Relaxed structures from a DFT study of a neutral Sn atom on C's site in H-covered diamond(111)

They can include metastable forms, forms that only their symmetry keeps from distorting, and reference structures, such as a clean host or a free molecule. Many lattices were held, and may come from another functional. Learned potentials proposed many of the starting structures, and made any amorphous part.

A slab (191 C, 32 H and 1 Sn atoms), relaxed in r2SCAN+rVV10 with the first 48 atoms held:
224
Lattice="10.0618 0 0 -5.0309 8.7138 0 0 0 25" pbc="T T F"
H 1.258 0.726 6
H 3.773 0.726 6
H 6.289 0.726 6
H 8.804 0.726 6
H 0 2.905 6
H 2.515 2.905 6
H 5.031 2.905 6
H 7.546 2.905 6
H -1.258 5.083 6
H 1.258 5.083 6
H 3.773 5.083 6
H 6.289 5.083 6
H -2.515 7.261 6
H 0 7.261 6
H 2.515 7.261 6
H 5.031 7.261 6
C 1.258 0.726 7.08
C 3.773 0.726 7.08
C 6.289 0.726 7.08
C 8.804 0.726 7.08
C 0 2.905 7.08
C 2.515 2.905 7.08
C 5.031 2.905 7.08
C 7.546 2.905 7.08
C -1.258 5.083 7.08
C 1.258 5.083 7.08
C 3.773 5.083 7.08
C 6.289 5.083 7.08
C -2.515 7.261 7.08
C 0 7.261 7.08
C 2.515 7.261 7.08
C 5.031 7.261 7.08
C 0 0 7.594
C 2.515 0 7.594
C 5.031 0 7.594
C 7.546 0 7.594
C -1.258 2.179 7.594
C 1.258 2.179 7.594
C 3.773 2.179 7.594
C 6.289 2.179 7.594
C -2.515 4.357 7.594
C 0 4.357 7.594
C 2.515 4.357 7.594
C 5.031 4.357 7.594
C -3.773 6.535 7.594
C -1.258 6.535 7.594
C 1.258 6.535 7.594
C 3.773 6.535 7.594
C 0 0 9.135
C 2.516 0.001 9.136
C 5.031 0 9.135
C 7.546 0 9.134
C -1.257 2.178 9.135
C 1.258 2.179 9.136
C 3.773 2.179 9.136
C 6.288 2.178 9.135
C -2.515 4.357 9.136
C 0 4.357 9.136
C 2.516 4.356 9.136
C 5.03 4.357 9.136
C -3.773 6.535 9.136
C -1.257 6.536 9.136
C 1.258 6.535 9.135
C 3.773 6.535 9.135
C 7.547 1.452 9.649
C -1.257 3.63 9.65
C -2.515 5.809 9.649
C 0.001 5.809 9.65
C 5.03 5.809 9.65
C -3.773 7.988 9.65
C -1.257 7.988 9.65
C 1.258 7.988 9.649
C 3.773 7.988 9.649
C 0.001 1.453 9.65
C 2.516 1.453 9.652
C 5.031 1.453 9.65
C 1.258 3.63 9.652
C 3.773 3.63 9.652
C 6.288 3.63 9.65
C 2.516 5.809 9.65
C 0.001 1.453 11.194
C 2.516 1.454 11.197
C 5.03 1.453 11.194
C 7.547 1.452 11.191
C -1.257 3.63 11.193
C 1.259 3.63 11.197
C 3.772 3.63 11.197
C 6.288 3.63 11.193
C -2.515 5.809 11.191
C 0.001 5.809 11.193
C 2.516 5.808 11.194
C 5.03 5.809 11.193
C -3.773 7.989 11.193
C -1.257 7.989 11.193
C 1.258 7.988 11.191
C 3.773 7.988 11.191
C 1.258 0.728 11.711
C 3.773 0.728 11.711
C 6.289 0.726 11.705
C 8.805 0.726 11.705
C 0.002 2.904 11.711
C 2.516 2.905 11.715
C 5.029 2.904 11.711
C 7.547 2.904 11.706
C -1.256 5.082 11.704
C 1.26 5.082 11.711
C 3.772 5.082 11.71
C 6.288 5.082 11.704
C -2.515 7.263 11.704
C 0.001 7.262 11.705
C 2.516 7.261 11.705
C 5.03 7.262 11.705
C 6.289 0.726 13.246
C 8.805 0.726 13.246
C 7.547 2.904 13.245
C -1.256 5.083 13.243
C 6.288 5.083 13.243
C -2.515 7.263 13.243
C 0.001 7.262 13.245
C 2.516 7.261 13.246
C 5.031 7.262 13.245
C 1.259 0.729 13.255
C 3.773 0.729 13.255
C 0.003 2.904 13.255
C 2.516 2.905 13.263
C 5.029 2.904 13.255
C 1.26 5.081 13.255
C 3.772 5.081 13.255
C 0 0.001 13.76
C 2.516 0.002 13.764
C 5.032 0.001 13.76
C 7.547 0 13.758
C -1.257 2.178 13.76
C 1.262 2.181 13.781
C 3.77 2.18 13.781
C 6.288 2.178 13.76
C -2.515 4.358 13.752
C 0.002 4.356 13.764
C 2.516 4.353 13.781
C 5.03 4.356 13.764
C -3.772 6.535 13.752
C -1.258 6.535 13.752
C 1.259 6.535 13.76
C 3.772 6.535 13.76
C -0.001 0 15.298
C 5.032 0 15.298
C 7.547 0 15.297
C -1.258 2.178 15.298
C 1.261 2.18 15.34
C 3.77 2.18 15.34
C 6.29 2.178 15.298
C -2.515 4.359 15.285
C -0.001 4.358 15.304
C 2.516 4.353 15.34
C 5.032 4.358 15.304
C -3.772 6.535 15.285
C -1.259 6.535 15.285
C 1.258 6.536 15.298
C 3.773 6.536 15.298
C -2.515 8.713 15.304
C -0.001 1.451 15.82
C 5.033 1.451 15.82
C 7.547 1.451 15.808
C -1.265 3.632 15.801
C 6.296 3.632 15.801
C -2.515 5.809 15.798
C -0.005 5.815 15.801
C 2.516 5.811 15.82
C 5.036 5.815 15.801
C -3.775 7.981 15.801
C -1.255 7.981 15.801
C 1.259 7.988 15.808
C 3.773 7.988 15.808
C 2.516 1.448 15.864
C 1.254 3.633 15.863
C 3.778 3.633 15.864
C -1.295 3.633 17.339
C 6.327 3.633 17.339
C -2.515 5.809 17.346
C -0.02 5.841 17.339
C 5.052 5.841 17.339
C -3.79 7.954 17.339
C -1.24 7.954 17.339
C 2.516 1.285 17.412
C -0.011 1.446 17.363
C 5.043 1.446 17.363
C 7.547 1.452 17.353
C 1.113 3.715 17.412
C 3.919 3.715 17.412
C 2.516 5.823 17.363
C 1.259 7.988 17.353
C 3.773 7.988 17.353
C 1.231 0.644 17.848
C 3.801 0.644 17.848
C 6.296 0.723 17.843
C 8.798 0.723 17.843
C -0.084 2.922 17.848
C 5.116 2.922 17.848
C 7.547 2.911 17.83
C -1.268 5.089 17.83
C 1.201 5.147 17.848
C 3.831 5.147 17.848
C 6.3 5.089 17.83
C -2.515 7.249 17.829
C -0.005 7.258 17.829
C 2.516 7.269 17.843
C 5.037 7.258 17.829
Sn 2.516 2.905 18.659
H 6.302 0.719 18.95
H 8.792 0.719 18.95
H 7.547 2.921 18.937
H -1.264 5.088 18.937
H 6.297 5.088 18.938
H -2.515 7.253 18.937
H -0.013 7.254 18.937
H 2.516 7.276 18.95
H 5.046 7.254 18.937
H 1.178 0.583 18.957
H 3.854 0.583 18.957
H -0.163 2.907 18.956
H 5.195 2.907 18.957
H 1.175 5.223 18.956
H 3.857 5.223 18.956
H 2.518 2.913 20.338

A slab (191 C, 32 H and 1 Sn atoms), relaxed in r2SCAN+rVV10 with the first 48 atoms held:
224
Lattice="10.0618 0 0 -5.0309 8.7138 0 0 0 25" pbc="T T F"
H 1.258 0.726 6
H 3.773 0.726 6
H 6.289 0.726 6
H 8.804 0.726 6
H 0 2.905 6
H 2.515 2.905 6
H 5.031 2.905 6
H 7.546 2.905 6
H -1.258 5.083 6
H 1.258 5.083 6
H 3.773 5.083 6
H 6.289 5.083 6
H -2.515 7.261 6
H 0 7.261 6
H 2.515 7.261 6
H 5.031 7.261 6
C 1.258 0.726 7.08
C 3.773 0.726 7.08
C 6.289 0.726 7.08
C 8.804 0.726 7.08
C 0 2.905 7.08
C 2.515 2.905 7.08
C 5.031 2.905 7.08
C 7.546 2.905 7.08
C -1.258 5.083 7.08
C 1.258 5.083 7.08
C 3.773 5.083 7.08
C 6.289 5.083 7.08
C -2.515 7.261 7.08
C 0 7.261 7.08
C 2.515 7.261 7.08
C 5.031 7.261 7.08
C 0 0 7.594
C 2.515 0 7.594
C 5.031 0 7.594
C 7.546 0 7.594
C -1.258 2.179 7.594
C 1.258 2.179 7.594
C 3.773 2.179 7.594
C 6.289 2.179 7.594
C -2.515 4.357 7.594
C 0 4.357 7.594
C 2.515 4.357 7.594
C 5.031 4.357 7.594
C -3.773 6.535 7.594
C -1.258 6.535 7.594
C 1.258 6.535 7.594
C 3.773 6.535 7.594
C 0 0 9.135
C 2.516 0 9.136
C 5.031 0 9.135
C 7.546 0 9.135
C -1.258 2.178 9.136
C 1.258 2.178 9.136
C 3.773 2.178 9.136
C 6.288 2.178 9.136
C -2.515 4.357 9.136
C 0 4.357 9.136
C 2.515 4.356 9.135
C 5.031 4.357 9.136
C -3.773 6.536 9.136
C -1.258 6.536 9.136
C 1.258 6.535 9.135
C 3.773 6.535 9.135
C 2.516 5.809 9.649
C 5.031 5.809 9.65
C 1.257 7.988 9.649
C 3.774 7.988 9.649
C 0.001 1.452 9.65
C 2.516 1.452 9.652
C 5.03 1.452 9.65
C 7.546 1.452 9.65
C -1.258 3.631 9.65
C 1.258 3.63 9.65
C 3.773 3.63 9.65
C 6.289 3.631 9.65
C -2.515 5.809 9.65
C 0 5.809 9.65
C -3.773 7.988 9.65
C -1.258 7.988 9.65
C 0.002 1.452 11.194
C 2.516 1.452 11.197
C 5.03 1.452 11.194
C 7.547 1.452 11.193
C -1.257 3.631 11.194
C 1.259 3.63 11.194
C 3.772 3.63 11.194
C 6.288 3.63 11.194
C -2.515 5.81 11.194
C 0 5.809 11.193
C 2.516 5.808 11.191
C 5.031 5.809 11.193
C -3.772 7.989 11.194
C -1.258 7.989 11.194
C 1.257 7.988 11.191
C 3.774 7.988 11.191
C 1.259 0.727 11.713
C 3.772 0.727 11.713
C 6.287 0.726 11.706
C 8.806 0.726 11.706
C 0.002 2.904 11.708
C 2.516 2.903 11.713
C 5.03 2.904 11.708
C 7.547 2.904 11.708
C -1.257 5.083 11.708
C 1.259 5.082 11.706
C 3.773 5.082 11.706
C 6.288 5.083 11.708
C -2.515 7.263 11.707
C -0.001 7.263 11.706
C 2.516 7.261 11.702
C 5.032 7.263 11.706
C 6.287 0.726 13.247
C 8.807 0.726 13.247
C 0.003 2.903 13.249
C 5.028 2.903 13.249
C 1.259 5.081 13.247
C 3.772 5.081 13.247
C 6.288 5.083 13.25
C -2.515 7.265 13.249
C -0.001 7.263 13.247
C 2.516 7.262 13.24
C 5.032 7.263 13.247
C 1.26 0.727 13.26
C 3.772 0.727 13.26
C 2.516 2.903 13.26
C 7.547 2.904 13.25
C -1.257 5.084 13.25
C 0.002 0.001 13.766
C 5.029 0.001 13.766
C 7.547 -0.001 13.753
C -1.253 2.178 13.76
C 1.256 2.18 13.777
C 3.775 2.18 13.777
C 6.284 2.178 13.76
C -2.515 4.357 13.761
C 0.003 4.353 13.76
C 2.516 4.354 13.766
C 5.028 4.353 13.76
C -3.771 6.54 13.76
C -1.26 6.54 13.76
C 1.259 6.536 13.753
C 3.773 6.536 13.753
C -2.515 8.712 13.777
C 0 0 15.311
C 2.516 0.009 15.336
C 5.031 0 15.311
C 7.547 0 15.286
C -1.253 2.178 15.299
C 1.265 2.174 15.336
C 3.766 2.174 15.336
C 6.284 2.178 15.299
C -2.515 4.357 15.299
C 0.004 4.353 15.299
C 2.516 4.357 15.311
C 5.028 4.353 15.299
C -3.771 6.54 15.298
C -1.259 6.54 15.299
C 1.258 6.536 15.286
C 3.773 6.536 15.286
C 0.001 1.443 15.84
C 5.031 1.443 15.84
C 2.516 1.452 15.838
C 7.547 1.457 15.787
C -1.255 3.629 15.809
C 1.266 3.635 15.84
C 3.766 3.635 15.84
C 6.286 3.629 15.809
C -2.515 5.812 15.809
C -0.003 5.807 15.786
C 2.516 5.814 15.803
C 5.035 5.807 15.786
C -3.78 7.993 15.84
C -1.25 7.993 15.84
C 1.262 7.986 15.803
C 3.77 7.986 15.803
C 7.547 1.459 17.306
C -0.005 5.806 17.306
C 2.516 5.829 17.343
C 5.037 5.806 17.306
C 1.275 7.978 17.343
C 3.757 7.978 17.343
C -0.082 1.431 17.402
C 5.114 1.431 17.402
C -1.261 3.633 17.355
C 6.293 3.633 17.355
C 1.235 3.713 17.402
C 3.797 3.713 17.402
C -2.515 5.805 17.355
C -3.833 7.927 17.402
C -1.198 7.927 17.402
C 6.368 0.737 17.817
C 8.726 0.737 17.817
C 7.547 2.904 17.828
C -1.257 5.084 17.828
C 1.209 5.146 17.817
C 3.822 5.146 17.817
C 6.288 5.083 17.828
C 0.03 7.188 17.817
C 5.002 7.188 17.817
C 2.516 7.262 17.83
C -0.017 2.915 17.873
C 5.049 2.915 17.873
C -2.515 7.242 17.873
C 0.859 0.496 18.127
C 4.172 0.496 18.127
Sn 2.516 1.452 18.082
C 2.516 3.365 18.127
H 6.43 0.749 18.92
H 8.664 0.749 18.92
H 7.547 2.876 18.934
H -1.232 5.098 18.934
H 6.264 5.098 18.934
H 1.168 5.194 18.92
H 3.864 5.194 18.92
H 0.051 7.128 18.92
H 4.981 7.128 18.92
H 2.516 7.262 18.937
H -0.042 2.93 18.981
H 5.074 2.93 18.981
H -2.515 7.212 18.981
H 0.465 0.269 19.115
H 4.567 0.268 19.115
H 2.516 3.82 19.115

A slab (191 C, 32 H and 1 Sn atoms), relaxed in r2SCAN+rVV10 with the first 48 atoms held:
224
Lattice="10.0618 0 0 -5.0309 8.7138 0 0 0 25" pbc="T T F"
H 1.258 0.726 6
H 3.773 0.726 6
H 6.289 0.726 6
H 8.804 0.726 6
H 0 2.905 6
H 2.515 2.905 6
H 5.031 2.905 6
H 7.546 2.905 6
H -1.258 5.083 6
H 1.258 5.083 6
H 3.773 5.083 6
H 6.289 5.083 6
H -2.515 7.261 6
H 0 7.261 6
H 2.515 7.261 6
H 5.031 7.261 6
C 1.258 0.726 7.08
C 3.773 0.726 7.08
C 6.289 0.726 7.08
C 8.804 0.726 7.08
C 0 2.905 7.08
C 2.515 2.905 7.08
C 5.031 2.905 7.08
C 7.546 2.905 7.08
C -1.258 5.083 7.08
C 1.258 5.083 7.08
C 3.773 5.083 7.08
C 6.289 5.083 7.08
C -2.515 7.261 7.08
C 0 7.261 7.08
C 2.515 7.261 7.08
C 5.031 7.261 7.08
C 0 0 7.594
C 2.515 0 7.594
C 5.031 0 7.594
C 7.546 0 7.594
C -1.258 2.179 7.594
C 1.258 2.179 7.594
C 3.773 2.179 7.594
C 6.289 2.179 7.594
C -2.515 4.357 7.594
C 0 4.357 7.594
C 2.515 4.357 7.594
C 5.031 4.357 7.594
C -3.773 6.535 7.594
C -1.258 6.535 7.594
C 1.258 6.535 7.594
C 3.773 6.535 7.594
C 0 0 9.135
C 2.516 0 9.137
C 5.031 0 9.135
C 7.546 0 9.136
C -1.258 2.178 9.135
C 1.258 2.178 9.137
C 3.773 2.178 9.137
C 6.289 2.178 9.135
C -2.515 4.357 9.129
C 0 4.357 9.135
C 2.516 4.357 9.135
C 5.031 4.357 9.135
C -3.773 6.535 9.135
C -1.257 6.535 9.134
C 1.258 6.535 9.136
C 3.773 6.536 9.136
C -1.26 3.632 9.644
C 3.773 3.631 9.65
C 6.291 3.632 9.644
C -2.515 5.807 9.644
C 5.031 5.809 9.65
C -3.774 7.988 9.65
C 0 1.451 9.65
C 2.516 1.452 9.654
C 5.031 1.451 9.65
C 7.547 1.452 9.65
C 1.258 3.631 9.65
C 0 5.809 9.65
C 2.516 5.809 9.651
C -1.257 7.988 9.65
C 1.258 7.987 9.651
C 3.773 7.987 9.651
C -0.001 1.453 11.193
C 2.516 1.452 11.201
C 5.033 1.452 11.193
C 7.547 1.452 11.194
C -1.261 3.633 11.182
C 1.257 3.632 11.193
C 3.774 3.632 11.193
C 6.292 3.633 11.182
C -2.515 5.805 11.182
C 0 5.809 11.194
C 2.516 5.81 11.195
C 5.031 5.809 11.194
C -3.774 7.986 11.193
C -1.257 7.986 11.193
C 1.258 7.987 11.195
C 3.773 7.988 11.195
C 1.257 0.726 11.713
C 3.774 0.726 11.713
C 6.289 0.726 11.709
C 8.804 0.726 11.709
C -0.01 2.911 11.693
C 2.516 2.906 11.713
C 5.042 2.91 11.693
C 7.547 2.906 11.703
C -1.259 5.082 11.703
C 1.258 5.084 11.709
C 3.773 5.084 11.709
C 6.29 5.082 11.703
C -2.515 7.25 11.693
C 0.001 7.261 11.709
C 2.516 7.262 11.71
C 5.031 7.261 11.709
C -0.015 2.914 13.22
C 5.047 2.914 13.22
C 7.547 2.905 13.248
C -1.258 5.083 13.248
C 6.289 5.083 13.248
C -2.515 7.243 13.22
C 1.253 0.723 13.26
C 3.779 0.723 13.26
C 6.291 0.726 13.253
C 8.803 0.726 13.253
C 2.516 2.91 13.26
C 1.257 5.085 13.253
C 3.774 5.085 13.253
C 0.002 7.26 13.253
C 2.516 7.262 13.252
C 5.03 7.26 13.253
C 1.222 2.2 13.747
C 3.81 2.2 13.747
C -2.515 8.672 13.747
C 7.547 -0.001 13.766
C 6.296 2.179 13.762
C 8.798 2.179 13.762
C -2.515 4.357 13.766
C -0.003 4.362 13.762
C 2.516 4.359 13.77
C 5.035 4.362 13.762
C -1.254 6.53 13.762
C 1.259 6.536 13.766
C 3.773 6.536 13.766
C 6.286 6.53 13.762
C 0.003 8.713 13.77
C 5.029 8.713 13.77
C 1.037 2.307 15.238
C 3.996 2.307 15.238
C -2.515 8.458 15.238
C 7.547 0 15.308
C 6.325 2.175 15.318
C 8.769 2.175 15.318
C -2.515 4.357 15.314
C -0.014 4.389 15.318
C 2.516 4.363 15.314
C 5.046 4.389 15.318
C -1.237 6.507 15.318
C 1.258 6.536 15.308
C 3.774 6.536 15.308
C 6.269 6.507 15.318
C 0.006 8.711 15.314
C 5.027 8.711 15.314
C -0.061 1.47 15.829
C 5.094 1.469 15.829
C 7.547 1.456 15.819
C -1.265 3.636 15.828
C 6.297 3.635 15.828
C 1.213 3.676 15.829
C 3.82 3.676 15.829
C -2.515 5.8 15.828
C -0.002 5.808 15.818
C 2.516 5.811 15.822
C 5.035 5.808 15.818
C -3.789 7.926 15.829
C -1.241 7.926 15.829
C 1.26 7.987 15.822
C 3.772 7.987 15.822
Sn 2.516 1.452 16.101
C -0.015 1.458 17.424
C 5.047 1.458 17.424
C 7.547 1.455 17.364
C -1.262 3.634 17.377
C 1.246 3.641 17.424
C 3.786 3.641 17.424
C 6.295 3.634 17.377
C -2.515 5.803 17.376
C -0.001 5.809 17.364
C 2.516 5.811 17.37
C 5.033 5.808 17.364
C -3.775 7.972 17.424
C -1.254 7.972 17.424
C 1.26 7.987 17.37
C 3.772 7.987 17.371
C 6.308 0.727 17.866
C 8.786 0.727 17.866
C -0.016 2.915 17.893
C 5.048 2.914 17.893
C 7.547 2.906 17.86
C -1.258 5.083 17.86
C 1.249 5.099 17.866
C 3.784 5.099 17.866
C 6.29 5.083 17.86
C -2.515 7.242 17.893
C 0.01 7.245 17.866
C 5.023 7.245 17.866
C 2.516 7.262 17.855
C 1.178 0.68 18.099
C 3.855 0.68 18.099
C 2.516 1.452 18.065
C 2.516 2.998 18.099
H 6.343 0.718 18.972
H 8.751 0.718 18.972
H -0.04 2.928 19
H 5.072 2.928 19
H 7.547 2.899 18.967
H -1.252 5.087 18.967
H 1.239 5.134 18.971
H 3.794 5.134 18.971
H 6.284 5.086 18.967
H -2.515 7.215 19
H 0.035 7.219 18.971
H 4.998 7.219 18.971
H 2.516 7.262 18.962
H 0.843 0.486 19.139
H 4.19 0.486 19.139
H 2.517 3.385 19.139

A slab (191 C, 32 H and 1 Sn atoms), relaxed in r2SCAN+rVV10 with the first 48 atoms held:
224
Lattice="10.0618 0 0 -5.0309 8.7138 0 0 0 25" pbc="T T F"
H 1.258 0.726 6
H 3.773 0.726 6
H 6.289 0.726 6
H 8.804 0.726 6
H 0 2.905 6
H 2.515 2.905 6
H 5.031 2.905 6
H 7.546 2.905 6
H -1.258 5.083 6
H 1.258 5.083 6
H 3.773 5.083 6
H 6.289 5.083 6
H -2.515 7.261 6
H 0 7.261 6
H 2.515 7.261 6
H 5.031 7.261 6
C 1.258 0.726 7.08
C 3.773 0.726 7.08
C 6.289 0.726 7.08
C 8.804 0.726 7.08
C 0 2.905 7.08
C 2.515 2.905 7.08
C 5.031 2.905 7.08
C 7.546 2.905 7.08
C -1.258 5.083 7.08
C 1.258 5.083 7.08
C 3.773 5.083 7.08
C 6.289 5.083 7.08
C -2.515 7.261 7.08
C 0 7.261 7.08
C 2.515 7.261 7.08
C 5.031 7.261 7.08
C 0 0 7.594
C 2.515 0 7.594
C 5.031 0 7.594
C 7.546 0 7.594
C -1.258 2.179 7.594
C 1.258 2.179 7.594
C 3.773 2.179 7.594
C 6.289 2.179 7.594
C -2.515 4.357 7.594
C 0 4.357 7.594
C 2.515 4.357 7.594
C 5.031 4.357 7.594
C -3.773 6.535 7.594
C -1.258 6.535 7.594
C 1.258 6.535 7.594
C 3.773 6.535 7.594
C 5.032 0 9.139
C 7.546 0 9.139
C 1.258 2.178 9.134
C 3.776 2.179 9.133
C 6.289 2.178 9.139
C 8.801 2.179 9.133
C -0.002 4.359 9.133
C 2.517 4.359 9.133
C 5.034 4.358 9.132
C 7.544 4.358 9.132
C -1.258 6.535 9.139
C 1.258 6.536 9.139
C 3.773 6.535 9.139
C 6.289 6.532 9.132
C -2.514 8.711 9.133
C 5.03 8.711 9.133
C -0.003 1.45 9.644
C 2.519 1.45 9.644
C -1.266 3.636 9.64
C 1.258 3.635 9.644
C 3.782 3.636 9.64
C -3.773 7.978 9.64
C 5.032 1.452 9.654
C 7.546 1.452 9.654
C 6.289 3.632 9.653
C -2.516 5.809 9.653
C 0 5.81 9.654
C 2.516 5.81 9.654
C 5.032 5.809 9.653
C -1.257 7.987 9.654
C 1.258 7.988 9.656
C 3.773 7.987 9.654
C -0.007 1.448 11.179
C 2.523 1.448 11.179
C 5.033 1.452 11.201
C 7.545 1.452 11.201
C -1.271 3.638 11.173
C 1.258 3.639 11.179
C 3.787 3.638 11.173
C 6.289 3.631 11.203
C -2.515 5.809 11.203
C 0 5.811 11.201
C 2.516 5.811 11.201
C 5.031 5.809 11.203
C -3.773 7.972 11.173
C -1.256 7.986 11.201
C 1.258 7.988 11.204
C 3.773 7.986 11.201
C 1.258 0.692 11.665
C 3.776 0.725 11.713
C 6.289 0.726 11.719
C 8.802 0.725 11.713
C -0.029 2.922 11.666
C 2.545 2.922 11.665
C 5.033 2.906 11.714
C 7.545 2.906 11.714
C -1.259 5.084 11.714
C 1.258 5.086 11.713
C 3.775 5.084 11.714
C 6.289 5.083 11.721
C -2.515 7.259 11.714
C 0 7.261 11.719
C 2.516 7.262 11.719
C 5.031 7.259 11.714
C 1.258 0.703 13.183
C -0.02 2.916 13.183
C 2.536 2.916 13.183
C 3.778 0.724 13.264
C 6.289 0.726 13.266
C 8.8 0.724 13.264
C 5.032 2.904 13.267
C 7.547 2.904 13.267
C -1.257 5.084 13.267
C 1.258 5.088 13.264
C 3.773 5.084 13.267
C 6.289 5.083 13.271
C -2.514 7.262 13.267
C 0.001 7.262 13.266
C 2.515 7.262 13.266
C 5.03 7.262 13.267
C 1.258 2.179 13.452
C 2.524 0 13.779
C 10.054 0 13.779
C 3.778 2.171 13.779
C 6.289 2.177 13.783
C 8.801 2.171 13.779
C -2.513 4.356 13.786
C 0.005 4.364 13.779
C 2.512 4.364 13.779
C 5.029 4.356 13.786
C -3.773 6.538 13.786
C -1.256 6.536 13.783
C 1.258 6.539 13.783
C 3.772 6.536 13.783
C 0.003 8.712 13.783
C 2.513 8.712 13.783
Sn 1.258 2.179 15.34
C 6.289 2.174 15.338
C -2.516 4.357 15.337
C 5.032 4.357 15.337
C -3.773 6.535 15.337
C -1.254 6.538 15.338
C 1.258 6.546 15.334
C 3.77 6.538 15.338
C 0.01 8.709 15.334
C 2.507 8.709 15.334
C 3.842 2.157 15.364
C 8.736 2.157 15.365
C -0.015 4.427 15.365
C 2.531 4.427 15.365
C -2.462 8.666 15.364
C 4.978 8.666 15.364
C 6.289 3.63 15.848
C -2.515 5.81 15.848
C 5.031 5.81 15.848
C 1.258 7.988 15.847
C 5.074 1.454 15.854
C 7.505 1.454 15.854
C -1.264 3.635 15.869
C 3.78 3.635 15.868
C -0.022 5.845 15.854
C 2.539 5.845 15.854
C -3.773 7.98 15.868
C -1.237 7.95 15.854
C 3.754 7.95 15.854
C -0.267 1.298 16.002
C 2.783 1.298 16.002
C 1.258 3.94 16.002
C 5.046 1.449 17.424
C 7.533 1.449 17.425
C -1.264 3.635 17.42
C 3.781 3.635 17.42
C 6.289 3.632 17.4
C -2.516 5.809 17.399
C -0.003 5.823 17.425
C 2.52 5.823 17.424
C 5.033 5.809 17.4
C -3.773 7.979 17.419
C -1.247 7.977 17.424
C 1.258 7.988 17.406
C 3.764 7.977 17.424
C -0.061 1.417 17.509
C 2.578 1.417 17.509
C 1.259 3.702 17.509
C 1.258 0.705 17.939
C 6.289 0.725 17.904
C -0.017 2.915 17.939
C 2.534 2.915 17.939
C 5.04 2.907 17.9
C 7.538 2.907 17.9
C -1.264 5.09 17.899
C 3.78 5.089 17.9
C 6.289 5.083 17.884
C -2.513 7.253 17.899
C 0.002 7.262 17.904
C 2.515 7.262 17.904
C 5.029 7.253 17.899
C 3.82 0.699 17.983
C 8.758 0.7 17.983
C 1.259 5.137 17.983
H 1.259 0.671 19.043
H 6.289 0.714 19.011
H -0.047 2.932 19.044
H 2.564 2.932 19.044
H 5.05 2.916 19.006
H 7.528 2.917 19.006
H -1.277 5.094 19.006
H 3.794 5.094 19.006
H 6.289 5.083 18.99
H -2.516 7.239 19.006
H 5.033 7.239 19.006
H 0.012 7.268 19.01
H 2.505 7.268 19.01
H 3.916 0.644 19.086
H 8.663 0.644 19.086
H 1.259 5.247 19.086
